Relaxed surfaces of AgIn7Y8O24 (P-1)

Miller indices refer to the conventional cell with roughly a = 15.8 Å, b = 8.3 Å, c = 7.9 Å, alpha = 91.1°, beta = 93.1°, gamma = 91.1°. A slab's termination, or an adsorbate's site, needn't be the most stable one. Unless it was free, the lattice is the bulk crystal's, which may come from another functional.

A (01-1) slab (4 Ag, 28 In, 96 O and 32 Y atoms), relaxed in r2SCAN with the first 66 atoms held:
160
Lattice="11.3504 0 0 -0.7905 15.8509 0 0 0 26.5198" pbc="T T F"
O 2.985 6.2 11.061
O 0.755 11.848 11.065
O 1.095 3.893 11.215
Y 3.799 4.09 11.493
O 7.395 11.901 11.522
Y 3.486 11.997 11.455
Y 3.794 8.2 11.552
Y 3.952 0.321 11.739
O 7.626 3.939 11.66
O 5.993 7.895 11.684
In 6.928 1.907 11.837
Ag 1.27 1.957 11.833
In 0.926 9.846 11.837
In 6.628 9.934 11.833
Y 9.582 11.525 11.777
In 0.711 13.817 11.798
In 6.367 13.858 11.821
Y 9.867 3.565 11.915
In 1.026 5.94 11.949
In 6.737 5.87 11.881
Y 9.742 7.736 11.962
Y 9.359 15.681 12.068
O 5.354 15.791 12.115
O 1.445 0.013 12.472
O 10.057 13.538 12.624
O 8.794 1.515 12.738
O 10.272 5.633 12.708
O 0.677 7.912 12.696
O 8.488 9.42 12.72
O 2.833 10.22 12.658
O 3.023 2.36 12.773
O 4.893 12.782 12.857
O 5.052 5.037 13.084
O -0.406 10.674 13.435
O 11.103 2.929 13.662
O 1.623 13.351 13.747
O 7.509 6.291 13.799
O 3.968 7.799 13.824
O 5.724 10.078 13.812
O 7.202 14.195 13.782
O 5.94 2.173 13.896
O 1.813 5.491 13.862
O 3.201 15.698 14.048
O 9.851 15.771 14.405
Y 6.637 0.03 14.452
Y 6.254 7.975 14.557
In 3.62 9.771 14.571
In 9.259 9.84 14.639
Y 6.129 12.146 14.605
In 3.935 1.894 14.722
In 9.629 1.853 14.699
Y 6.414 4.186 14.742
In 9.368 5.777 14.687
In 3.72 5.865 14.683
Ag 3.375 13.754 14.686
In 9.068 13.804 14.683
O 10.003 7.816 14.836
Y 0.694 15.39 14.781
O 8.37 11.772 14.86
O 8.601 3.81 14.997
Y 0.851 7.511 14.968
Y 0.847 11.621 15.027
Y 1.16 3.714 15.065
O 3.551 11.818 15.305
O 3.89 3.863 15.454
O 1.661 9.511 15.459
O 5.617 3.101 7.813
O 5.351 10.769 7.781
O 1.538 14.157 8.005
O 1.842 6.155 8.077
O 10.032 7.846 8.133
O 0.24 10.193 8.097
O 7.578 13.526 8.111
O 0.482 2.243 8.156
O 7.571 5.853 8.216
O 9.299 15.773 8.293
Y 1.183 0.082 8.618
O 4.507 15.809 8.586
Y 0.818 7.999 8.742
In 4.368 1.932 8.829
In 9.646 9.803 8.817
In 3.845 10.004 8.844
Y 0.713 12.174 8.861
In 9.932 1.931 8.963
Y 1.006 4.213 8.985
In 3.712 5.927 8.975
In 9.462 6.076 9.038
O 4.503 7.878 8.995
Ag 9.318 13.876 8.977
In 3.423 14.062 8.952
Y 6.643 15.391 8.963
Y 6.959 3.919 9.125
Y 6.65 11.735 9.095
Y 6.677 7.608 9.246
O 2.89 11.919 9.181
O 3.163 3.872 9.281
O 7.644 9.628 9.446
O 9.63 11.925 9.446
O 7.917 1.767 9.507
O 9.907 4.043 9.459
O 2.83 0.872 9.776
O 5.349 13.453 9.871
O -0.384 14.42 10.032
O 5.526 5.389 10.11
O 2.233 9.096 10.097
O -0.039 6.449 10.157
O 8.281 6.811 10.676
O 4.889 10.36 10.709
O 5.114 2.329 10.845
O 10.48 9.45 10.756
O 7.793 14.963 10.782
O 10.873 1.601 10.906
O 2.693 14.128 11.037
O 1.952 1.583 15.483
O 5.123 14.11 15.614
O 8.203 0.748 15.738
O -0.468 13.382 15.674
O -0.243 5.351 15.81
O 5.516 6.261 15.764
O 7.715 8.9 15.844
O 2.413 6.615 16.423
O 4.685 9.261 16.363
O 10.47 10.322 16.409
O 5.029 1.291 16.487
O 10.647 2.258 16.649
O 1.815 14.839 16.744
O 8.079 13.944 17.013
O 6.366 3.786 17.074
O 8.352 6.083 17.073
O 6.089 11.668 17.06
O 1.483 11.839 17.239
O 1.755 3.792 17.338
Y 9.319 8.103 17.274
Y 9.346 3.976 17.425
Y 9.038 11.792 17.395
Ag 6.678 1.835 17.542
O 0.143 7.833 17.525
In 6.534 9.635 17.481
In 0.934 9.784 17.544
Y 3.64 11.498 17.535
Y 9.353 0.32 17.556
In 1.222 1.649 17.568
In 6.064 13.78 17.556
Y 3.932 3.537 17.659
In 0.801 5.707 17.675
In 6.351 5.908 17.702
In 0.277 13.779 17.691
Y 3.828 7.712 17.778
Y 3.462 15.629 17.902
O -0.652 15.753 17.933
O 5.907 15.789 18.227
O 8.425 9.858 18.304
O 8.418 2.185 18.409
O 4.405 5.518 18.423
O 5.964 7.865 18.387
O 2.804 9.556 18.443
O 4.164 13.468 18.364
O 3.108 1.554 18.515
O 10.645 4.942 18.739
O 10.379 12.61 18.707

A (01-1) slab (4 Ag, 28 In, 96 O and 32 Y atoms), relaxed in r2SCAN with the first 62 atoms held:
160
Lattice="11.3504 0 0 -0.7905 15.8509 0 0 0 26.4649" pbc="T T F"
O 3.201 15.698 11.128
Y 6.637 0.03 11.532
O 9.851 15.771 11.485
Y 6.254 7.975 11.637
In 3.62 9.771 11.651
In 9.259 9.84 11.719
Y 6.129 12.146 11.685
In 3.935 1.894 11.801
In 9.629 1.853 11.779
Y 6.414 4.186 11.822
In 9.368 5.777 11.767
In 3.72 5.865 11.763
Ag 3.375 13.754 11.766
In 9.068 13.804 11.763
O 10.003 7.816 11.916
O 8.37 11.772 11.94
Y 0.694 15.39 11.861
Y 0.851 7.511 12.048
Y 1.16 3.714 12.145
O 8.601 3.81 12.077
Y 0.847 11.621 12.107
O 3.551 11.818 12.385
O 3.89 3.863 12.534
O 1.661 9.511 12.539
O 1.943 1.603 12.612
O 8.159 0.809 12.839
O -0.463 13.331 12.753
O 5.08 14.182 12.778
O 5.489 6.295 12.942
O 11.069 5.238 12.967
O 7.641 8.964 13.03
O 2.441 6.607 13.435
O 4.593 9.276 13.523
O 10.364 10.333 13.498
O 1.924 14.762 13.626
O 5.002 1.389 13.687
O 10.545 2.24 13.712
O 8.421 6.06 13.926
O 6.192 11.708 13.931
O 8.139 13.968 13.853
O 6.531 3.753 14.08
Y 8.923 11.857 14.32
Y 9.236 3.95 14.358
Y 9.231 8.06 14.417
O 1.481 11.761 14.388
O 1.712 3.799 14.525
O 0.079 7.755 14.549
Y 9.388 0.181 14.604
Y 3.668 11.385 14.643
In 1.014 1.767 14.702
Ag 6.707 1.817 14.699
In 0.823 5.731 14.746
In 6.362 9.706 14.702
In 0.714 9.794 14.698
In 0.453 13.718 14.686
In 6.148 13.677 14.663
Y 3.953 3.425 14.78
In 6.462 5.8 14.814
Y 3.828 7.596 14.828
Y 3.445 15.542 14.933
O -0.56 15.651 14.98
O 6.091 15.724 15.337
O 8.285 6.802 7.804
O 4.63 10.085 7.837
O 7.965 14.833 7.861
O 10.888 1.76 8.047
O 4.918 2.242 7.968
O 10.357 9.665 7.959
O 2.769 14.136 8.125
O 2.992 6.198 8.212
O 1.207 11.783 8.17
O 1.435 3.886 8.315
Y 3.479 11.864 8.469
Y 3.734 3.993 8.608
O 7.374 11.796 8.562
O 7.63 3.915 8.814
Y 3.799 8.157 8.815
In 6.534 13.848 8.836
Y 4.05 0.258 8.873
Ag 1.287 1.977 8.938
In 6.874 5.917 8.94
In 6.417 9.971 8.923
Y 9.452 11.452 8.872
In 0.868 13.71 8.88
In 6.748 2.024 8.978
Y 9.825 3.492 9.014
Y 9.619 7.823 8.966
In 0.764 9.921 9.036
In 1.097 5.851 9.078
Y 9.37 15.756 9.066
O 5.9 7.847 9.199
O 5.397 15.779 9.25
O 0.646 15.837 9.425
O 10.186 13.534 9.462
O 10.363 5.629 9.647
O 0.737 7.884 9.643
O 2.739 10.117 9.739
O 4.979 12.76 9.748
O 8.703 1.535 9.8
O 3.033 2.303 9.901
O 8.326 9.433 9.856
O 5.07 4.994 10.059
O -0.485 10.761 10.583
O 11.062 2.975 10.75
O 5.648 10.116 10.948
O 1.614 13.371 10.895
O 7.205 14.145 10.877
O 5.927 2.168 11.019
O 1.803 5.495 11.01
O 7.5 6.21 10.957
O 3.861 7.791 11.001
O 4.155 13.404 15.446
O 4.434 5.455 15.517
O 6.221 7.78 15.464
O 2.582 9.362 15.508
O 8.279 10.076 15.455
O 2.877 1.426 15.588
O 8.468 2.2 15.57
O 10.37 12.596 15.714
O 10.567 4.81 15.882
O 5.012 10.577 16.406
O 1.756 6.138 16.609
O 7.049 13.269 16.564
O 5.103 2.811 16.717
O 7.343 5.454 16.726
O 1.379 14.036 16.665
O 9.345 7.687 16.822
O -0.281 9.942 16.817
O 11.247 2.037 17.002
O 8.645 15.585 17.04
O 3.895 15.643 17.215
O 4.182 7.724 17.266
In 9.318 5.65 17.429
In 8.985 9.72 17.387
Y -0.079 15.666 17.399
In 3.665 5.6 17.541
Y 0.463 7.748 17.499
In 3.208 9.654 17.525
Y 0.257 12.079 17.451
In 3.335 13.547 17.487
Ag 8.795 13.594 17.527
In 3.548 1.723 17.629
In 9.214 1.861 17.585
Y 0.63 4.119 17.592
Y 6.032 15.313 17.592
Y 6.283 7.414 17.65
O 2.452 11.656 17.651
O 2.708 3.776 17.903
Y 6.348 11.578 17.857
Y 6.603 3.707 17.995
O 8.647 11.685 18.149
O 7.313 1.435 18.34
O 8.875 3.789 18.295
O 7.09 9.373 18.253
O 10.544 13.811 18.418
O -0.275 5.906 18.506
O 5.164 13.329 18.497
O 2.117 0.738 18.604
O 5.452 5.486 18.628
O 1.797 8.769 18.661

A (2-10) slab (4 Ag, 28 In, 96 O and 32 Y atoms), relaxed in r2SCAN with the first 66 atoms held:
160
Lattice="7.9399 0 0 1.1576 22.6841 0 0 0 26.4753" pbc="T T F"
O 4.626 6.717 11.037
O 5.192 17.728 11.134
O 2.381 8.566 11.261
O 4.343 1.733 11.454
Y 4.52 9.205 11.455
Y 1.064 20.666 11.623
In 2.402 0.92 11.685
Y 8.341 9.295 11.683
O 4.98 12.96 11.662
Y 5.126 20.367 11.701
O 0.363 0.19 11.769
In 6.24 0.861 11.755
Y 4.803 3.905 11.776
In 2.597 6.556 11.8
In 6.601 6.572 11.805
In 2.927 12.183 11.835
Ag 6.857 12.204 11.805
Y 5.411 15.198 11.85
In 3.148 17.812 11.799
In 7.241 17.791 11.785
O 0.814 11.49 11.871
Y 0.702 3.899 12.096
Y 1.255 15.094 12.196
O 2.832 4.532 12.307
O 0.602 6.304 12.584
O 6.302 8.51 12.653
O 3.41 15.772 12.667
O 1.23 17.605 12.653
O 6.954 2.559 12.869
O 4.249 21.978 12.94
O 3.695 10.555 13.046
O 7.462 13.78 12.951
O 6.733 19.5 12.97
O 5.718 5.216 13.429
O 1.95 1.991 13.524
O 6.321 16.477 13.535
O 3.837 18.955 13.505
O 2.458 13.212 13.606
O 6.002 -0.002 13.808
O 3.11 7.261 13.822
O 1.401 20.849 13.822
O 0.87 9.467 13.891
O 6.58 11.238 14.168
Y 0.218 0.676 14.279
Y 0.771 11.872 14.379
Y 4.002 0.572 14.625
In 6.485 3.588 14.64
O 0.658 4.281 14.605
Ag 2.556 3.566 14.67
In 2.811 9.199 14.67
In 6.815 9.214 14.675
Y 4.609 11.866 14.699
In 3.172 14.91 14.72
O 1.11 15.58 14.706
In 7.422 20.642 14.676
In 3.329 20.664 14.69
O 4.433 2.811 14.813
Y 1.072 6.476 14.793
In 7.01 14.851 14.79
Y 5.444 18.088 14.774
Y 1.566 17.789 14.853
Y 4.892 6.565 15.02
O 5.07 14.038 15.021
O 7.031 7.205 15.214
O 5.378 20.727 15.341
O 4.786 9.053 15.438
O 5.869 10.901 7.701
O 2.331 7.669 7.914
O 6.355 22.286 7.868
O 2.419 1.86 8.048
O 2.973 18.803 7.985
O 0.482 4.329 8.111
O 1.181 15.605 8.139
O 6.192 5.988 8.182
O 3.146 13.086 8.151
O 6.816 17.231 8.215
Y 0.501 6.527 8.57
Y 1.133 17.765 8.63
In 6.682 9.495 8.826
Y 4.326 1.128 8.934
In 6.507 3.993 8.892
Y 4.201 6.541 8.879
Ag 2.736 9.393 8.864
O 0.839 10.136 8.855
In 7.145 15.264 8.858
In 2.27 3.709 8.994
Y 1.289 12.279 9.03
Y 5.082 12.308 9.002
O 7.224 13.218 9.014
Y 4.834 17.745 8.956
In 3.268 20.587 9.003
In 7.153 20.84 9.006
O 1.311 21.459 9.026
Y 0.653 0.95 9.082
In 2.928 14.943 9.054
O 4.632 8.696 9.165
O 6.561 1.88 9.435
O 4.377 3.945 9.365
O 5.28 19.887 9.376
O 4.993 15.22 9.49
O 2.148 5.701 9.797
O 3.834 22.496 9.847
O 7.44 7.897 10.042
O 3.309 11.045 10.014
O 2.707 16.886 9.956
O 8.078 19.092 10.182
O 1.427 2.505 10.567
O 6.275 10.64 10.675
O 2.045 13.754 10.651
O 6.878 4.657 10.882
O 7.498 15.842 10.933
O 2.987 19.831 11.011
O 6.932 21.651 10.984
O 3.638 16.804 15.492
O 7.583 18.624 15.464
O 3.072 22.613 15.542
O 2.534 11.113 15.593
O 7.368 2.016 15.825
O 3.138 5.13 15.8
O 7.985 13.266 15.909
O 2.492 19.363 16.293
O 1.973 7.874 16.434
O 6.104 4.725 16.461
O 7.863 21.569 16.52
O 6.736 15.958 16.628
O 7.265 10.069 16.679
O 4.419 0.551 16.985
O 2.851 13.891 17.04
O 5.036 11.825 17.11
O 5.29 18.568 17.1
O 4.781 7.075 17.311
In 6.484 0.828 17.421
Y 0.184 3.491 17.446
Y 0.82 14.821 17.393
O 1.319 16.996 17.45
O 2.189 2.553 17.461
Y 4.331 3.462 17.474
In 7.142 12.062 17.481
Y 5.086 14.643 17.542
In 3.417 17.615 17.469
In 7.302 17.868 17.472
Y 5.736 20.709 17.52
In 2.267 0.506 17.617
O 0.633 5.635 17.62
In 2.73 6.276 17.65
Ag 6.676 6.378 17.611
Y 5.212 9.23 17.596
In 2.905 11.778 17.583
Y 1.498 20.689 17.846
Y 0.972 9.243 17.905
O 0.292 0.166 18.336
O 6.266 2.685 18.324
O 3.22 9.783 18.293
O 3.754 21.223 18.26
O 0.99 11.442 18.364
O 6.993 13.911 18.427
O 7.597 19.652 18.49
O 7.081 8.101 18.562
O 4.215 16.169 18.607
O 3.544 4.869 18.774

A (011) slab (4 Ag, 28 In, 96 O and 32 Y atoms), relaxed in r2SCAN with the first 64 atoms held:
160
Lattice="11.5838 0 0 0.3503 15.8667 0 0 0 26.4569" pbc="T T F"
O 2.597 10.136 11.094
O 4.681 7.896 11.163
Y 1.752 0.071 11.531
Y 1.553 4.239 11.528
Y 1.823 8.026 11.549
O 9.477 7.917 11.565
Y 1.871 12.198 11.634
O 10.876 3.851 11.719
In 4.422 1.873 11.805
Ag 10.219 1.922 11.824
In 4.466 5.841 11.813
In 10.19 5.914 11.783
Y 7.205 7.558 11.815
O 11.204 11.807 11.77
In 4.704 13.834 11.839
Y 7.029 3.753 11.938
In 10.392 9.816 11.873
In 4.607 9.902 11.905
In 10.518 13.792 11.855
O 9.892 15.852 11.929
Y 7.245 11.663 12.018
Y 7.576 15.429 12.043
O 6.543 1.616 12.635
O 4.677 3.863 12.595
O 8.301 5.468 12.628
O 2.591 6.264 12.685
O 6.796 9.525 12.744
O 4.996 11.821 12.754
O 8.597 13.323 12.824
O 2.787 14.172 12.772
O 0.513 8.974 13.042
O 0.528 0.801 13.144
O 5.848 14.778 13.313
O 5.863 6.605 13.415
O 9.363 2.256 13.633
O 3.589 1.407 13.685
O 1.38 3.758 13.703
O 11.164 6.054 13.713
O 3.785 9.315 13.772
O 9.66 10.111 13.829
O 11.417 13.962 13.822
O 1.7 11.716 13.862
Y 10.384 0.15 14.414
Y 10.715 3.915 14.439
Y 10.931 11.825 14.519
O 8.419 15.593 14.528
In 1.673 1.745 14.618
In 7.443 1.787 14.602
In 1.769 5.677 14.552
In 7.568 5.763 14.584
Y 10.755 8.021 14.642
In 1.91 9.738 14.644
Ag 7.741 13.657 14.633
O 6.756 3.772 14.687
In 7.771 9.665 14.674
O 7.084 11.728 14.738
In 1.954 13.706 14.652
Y 4.505 3.381 14.823
Y 4.553 7.553 14.908
O 8.483 7.662 14.892
Y 4.823 11.34 14.929
Y 4.624 15.508 14.926
O 1.695 7.683 15.294
O 3.78 5.443 15.363
O 11.727 6.975 7.805
O 0.396 14.483 7.881
O 3.613 2.268 8.055
O 6.909 3.848 8.114
O 5.318 6.222 8.118
O 3.914 10.16 8.179
O 5.495 14.193 8.215
O 9.597 9.828 8.286
O 7.16 11.903 8.255
O 9.436 1.633 8.355
Y 4.75 4.057 8.743
Y 4.968 12.02 8.774
Y 4.526 0.275 8.934
In 7.282 5.817 8.862
In 1.533 6.027 8.888
Ag 1.94 13.84 8.873
In 7.476 2.035 9.043
In 1.79 2.088 8.996
O 0.809 3.94 9.023
Y 4.778 8.135 8.973
In 2.016 9.949 9.029
In 7.466 13.864 9.004
Y 10.341 7.85 9.062
In 7.697 10.074 9.111
O 1.144 11.886 9.067
O 2.554 15.833 9.076
Y 10.758 15.623 9.221
Y 10.197 3.528 9.278
O 2.551 7.888 9.305
Y 10.525 11.564 9.306
O 9.328 5.725 9.424
O 7.174 8.036 9.441
O 6.999 0.059 9.621
O 9.542 13.679 9.661
O 5.53 2.428 10.057
O 3.17 5.1 10.056
O 11.669 9.418 10.056
O 11.451 1.507 10.187
O 3.463 13.004 10.161
O 5.855 10.57 10.268
O 8.472 3.085 10.55
O 6.27 5.472 10.719
O 0.454 6.34 10.778
O 8.859 10.854 10.75
O 0.618 14.404 10.815
O 6.605 13.48 10.904
O 2.437 2.271 11.028
O 4.451 15.803 11.018
O 3.939 13.308 15.429
O 2.276 15.643 15.439
O 5.759 1.175 15.642
O 11.355 2.099 15.553
O 9.101 4.725 15.706
O 5.922 9.239 15.679
O 11.69 10.107 15.738
O 9.488 12.493 15.907
O 0.522 5.009 16.189
O 2.913 2.574 16.296
O 6.509 14.072 16.27
O 6.291 6.16 16.401
O 3.206 10.479 16.401
O 0.847 13.15 16.4
O 8.418 1.9 16.796
O 10.961 15.52 16.836
O 10.786 7.543 17.016
O 8.632 9.853 17.033
Y 7.435 4.015 17.151
O 3.826 7.691 17.152
Y 7.763 12.051 17.179
Y 7.552 15.823 17.236
In 10.263 5.505 17.346
O 5.232 3.693 17.39
In 4.36 5.63 17.428
Y 7.619 7.729 17.395
O 5.568 11.639 17.434
In 10.484 13.544 17.414
O 4.173 15.613 17.381
In 10.494 1.715 17.453
Y 1.598 7.444 17.484
In 4.586 13.491 17.461
Y 1.85 15.304 17.523
Ag 4.437 1.738 17.583
In 4.844 9.552 17.569
In 10.678 9.762 17.595
Y 1.408 3.559 17.683
Y 1.626 11.522 17.714
O 8.524 13.945 18.102
O 0.881 1.386 18.242
O 10.8 3.675 18.202
O 8.363 5.75 18.171
O 2.462 5.419 18.278
O 1.058 9.357 18.339
O 11.051 11.73 18.343
O 2.763 13.311 18.401
O 5.98 1.096 18.576
O 6.233 8.604 18.652

A (210) slab (4 Ag, 28 In, 96 O and 32 Y atoms), relaxed in r2SCAN with the first 66 atoms held:
160
Lattice="7.9399 0 0 0.4834 23.1373 0 0 0 26.337" pbc="T T F"
O 0.827 9.588 11.045
O 7.336 17.49 10.978
O 0.941 21.26 11.083
O 0.58 3.041 11.523
Y 4.972 6.778 11.543
Y 0.87 7.099 11.534
O 4.557 4.564 11.58
O 0.87 14.68 11.56
Y 5.242 18.423 11.587
In 2.509 3.916 11.671
In 6.601 3.903 11.693
In 6.654 9.653 11.736
Y 1.086 18.773 11.677
Y 0.244 0.851 11.801
Ag 2.724 9.684 11.756
Y 0.401 12.481 11.827
In 2.811 15.47 11.795
In 6.815 15.474 11.779
In 3.003 21.303 11.752
In 6.842 21.375 11.809
Y 4.52 12.257 11.926
O 4.786 16.244 11.907
Y 4.305 0.943 12.096
O 4.601 9.86 12.505
O 2.191 0.205 12.597
O 2.381 12.092 12.574
O 6.302 13.484 12.57
O 4.901 21.641 12.611
O 7.123 7.928 12.84
O 5.912 2.248 12.908
O 1.688 5.514 12.908
O 1.993 17.234 13.021
O 7.293 19.584 12.957
O 7.42 10.956 13.316
O 3.017 2.806 13.429
O 2.119 8.607 13.38
O 7.724 22.677 13.429
O 2.29 20.263 13.497
O 6.738 4.848 13.74
O 4.511 6.55 13.726
O 3.11 14.706 13.767
O 7.031 16.099 13.763
O 4.811 18.331 13.832
Y 4.624 4.111 14.241
O 4.626 11.947 14.43
Y 4.892 15.933 14.411
Y 0.745 4.202 14.536
In 2.571 6.815 14.528
In 6.601 12.721 14.542
Y 1.072 15.71 14.51
In 2.328 1.15 14.644
In 6.409 6.888 14.585
In 2.597 12.717 14.558
In 2.759 18.537 14.601
Ag 6.688 18.507 14.581
In 6.42 1.137 14.666
Y 0.386 9.417 14.66
Y 4.17 9.768 14.749
O 4.372 0.49 14.757
O 0.409 2.012 14.814
O 0.602 13.511 14.777
Y 0.602 21.092 14.803
Y 4.44 21.413 14.794
O 0.531 6.931 15.254
O 0.645 18.603 15.292
O 2.076 10.701 15.359
O 7.655 5.157 7.764
O 7.847 16.725 7.921
O 2.542 2.922 8.016
O 3.311 20.276 7.993
O 4.552 0.435 8.13
O 7.173 10.593 8.141
O 2.798 14.549 8.06
O 3.179 8.937 8.172
O 4.898 12.211 8.195
O 7.31 21.943 8.22
Y 5.094 21.395 8.655
O 4.73 6.017 8.828
Ag 6.871 12.511 8.759
In 6.466 0.812 8.911
Y 0.622 3.696 8.881
In 6.825 6.625 8.855
In 2.843 6.983 8.924
Y 1.216 9.831 8.918
Y 5.031 10.034 8.889
Y 1.342 21.36 8.918
In 2.742 1.08 8.951
In 3.021 12.745 9.012
Y 0.88 15.283 9.012
In 7.073 18.246 8.988
In 3.03 18.51 9.031
Y 4.264 3.866 9.096
O 0.778 7.651 9.123
Y 4.56 15.436 9.11
O 5.001 17.621 9.1
O 0.996 19.189 9.301
O 0.657 0.81 9.407
O 6.341 2.911 9.438
O 0.91 12.461 9.437
O 6.617 14.495 9.503
O 2.211 4.979 9.797
O 2.529 16.577 9.893
O 3.405 22.262 9.888
O 5.956 8.34 10.059
O 3.237 10.895 10.096
O 6.093 20.037 10.178
O 3.477 2.25 10.565
O 3.794 13.924 10.619
O 6.129 11.323 10.691
O 7.08 5.775 10.827
O 6.093 0.155 10.906
O 3.028 7.419 10.963
O 3.266 19.271 11.041
O 6.146 8.92 15.296
O 2.836 4.898 15.431
O 6.384 20.772 15.374
O 2.333 22.415 15.51
O 3.284 16.868 15.646
O 5.618 14.266 15.718
O 5.452 2.804 15.772
O 3.319 8.154 16.159
O 6.176 17.296 16.241
O 3.457 19.85 16.278
O 6.007 5.928 16.448
O 6.884 11.614 16.444
O 6.718 0.074 16.54
O 2.796 13.695 16.834
O 2.588 2.143 16.899
O 0.332 4.243 16.93
O 0.562 15.729 16.9
O 0.477 9.002 17.036
Y 4.665 1.188 17.241
O 4.412 10.57 17.237
Y 4.853 12.754 17.227
O 0.694 20.54 17.214
In 6.382 9.681 17.306
In 2.34 9.945 17.349
Y 0.593 12.908 17.325
In 6.391 15.446 17.325
In 6.187 3.974 17.386
In 2.463 4.241 17.426
Y 8.07 6.831 17.419
Y 4.382 18.157 17.448
Y 8.196 18.36 17.419
In 6.57 21.208 17.413
Y 0.367 1.357 17.456
In 2.587 21.566 17.482
O 4.683 22.173 17.509
Ag 2.542 15.68 17.578
Y 4.319 6.795 17.682
O 2.102 6.248 18.117
O 4.514 15.98 18.142
O 4.377 4.619 18.207
O 2.239 17.598 18.196
O 6.233 19.254 18.165
O 6.387 2.132 18.321
O 6.102 7.915 18.344
O 6.614 13.642 18.277
O 1.565 11.466 18.416
O 1.758 23.033 18.573
